Relaxed surfaces of KLiNb2O6 (R3)

Miller indices refer to the conventional cell with roughly a = 5.5 Å, c = 14.0 Å. A slab's termination, or an adsorbate's site, needn't be the most stable one. Unless it was free, the lattice is the bulk crystal's, which may come from another functional.

A (11-20) slab (4 K, 4 Li, 8 Nb and 24 O atoms), relaxed in r2SCAN+rVV10 with the first 16 atoms held:
40
Lattice="5.5959 0 0 0.2451 7.8229 0 0 0 26.2791" pbc="T T F"
O 2.988 5.87 11.314
Nb 2.949 0.103 11.695
Li 0.775 2.444 11.695
Nb 3.126 4.052 11.695
K 0.313 5.955 11.695
O 2.786 1.962 11.846
O 1.414 3.968 12.947
O 4.482 7.664 13.027
O 4.139 4.188 13.252
O 1.836 7.555 13.254
O 0.068 1.959 14.05
Nb 0.205 0.14 14.431
K 2.988 2.044 14.431
Nb 0.273 4.015 14.431
Li 3.696 6.356 14.431
O 5.707 5.873 14.582
O 1.456 4.038 7.527
O 2.004 7.4 8.219
K 2.947 1.989 8.264
O 5.587 1.888 8.515
Nb 0.368 3.988 8.893
O 5.382 5.877 8.934
Nb 0.274 0.072 9.079
Li 3.423 6.346 9.183
O 3.93 0.099 10.089
O 1.538 3.773 10.29
O 4.377 3.655 10.381
O 1.057 0.336 10.721
O 4.161 0.192 15.671
O 1.57 3.735 15.764
O 1.105 0.273 16.092
O 4.705 3.489 16.117
O 3.007 5.88 16.424
Li 0.734 2.166 16.667
Nb 2.916 0.08 17.042
Nb 3.142 4.043 16.995
O 2.629 1.985 17.292
O 3.766 7.453 18.639
O 3.321 4.34 18.727
K 5.581 5.716 19.032

A (11-20) slab (6 K, 6 Li, 12 Nb and 36 O atoms), relaxed in r2SCAN+rVV10 with the first 24 atoms held:
60
Lattice="5.5959 0 0 0.2451 7.8229 0 0 0 31.7511" pbc="T T F"
O 1.414 3.968 12.947
O 4.482 7.664 13.027
O 4.139 4.188 13.252
O 1.836 7.555 13.254
O 0.068 1.959 14.05
Nb 0.205 0.14 14.431
K 2.988 2.044 14.431
Nb 0.273 4.015 14.431
Li 3.696 6.356 14.431
O 5.707 5.873 14.582
O 4.089 0.057 15.683
O 1.562 3.752 15.763
O 1.218 0.276 15.988
O 4.511 3.644 15.99
O 2.988 5.87 16.786
Nb 2.949 0.103 17.167
Li 0.775 2.444 17.167
Nb 3.126 4.052 17.167
K 0.313 5.955 17.167
O 2.786 1.962 17.318
O 1.414 3.968 18.419
O 4.482 7.664 18.499
O 4.139 4.188 18.724
O 1.836 7.555 18.726
O 1.427 4.042 7.511
K 2.948 1.99 8.163
O 2.021 7.41 8.263
O 5.589 1.881 8.501
Nb 0.363 3.994 8.897
O 5.4 5.896 8.963
Nb 0.283 0.088 9.104
Li 3.43 6.345 9.231
O 3.931 0.143 10.092
O 1.518 3.744 10.294
O 4.323 3.674 10.302
O 1.045 0.399 10.76
O 2.944 5.903 11.267
Nb 2.946 0.124 11.683
Nb 3.123 4.029 11.662
K 0.273 5.901 11.698
Li 0.801 2.271 11.784
O 2.809 1.999 11.892
O 0.124 1.948 19.588
Nb 0.182 0.088 19.933
K 2.998 2.059 19.854
Nb 0.265 4.042 19.919
O 5.644 5.888 20.097
Li 3.628 6.29 20.063
O 4.121 0.208 21.152
O 1.577 3.795 21.229
O 1.058 0.202 21.619
O 4.705 3.487 21.59
O 3.024 5.875 21.944
Li 0.706 2.163 22.07
Nb 2.876 0.088 22.526
Nb 3.148 4.019 22.494
O 2.577 2.005 22.739
O 3.707 7.492 24.137
O 3.366 4.313 24.219
K 5.572 5.784 24.466
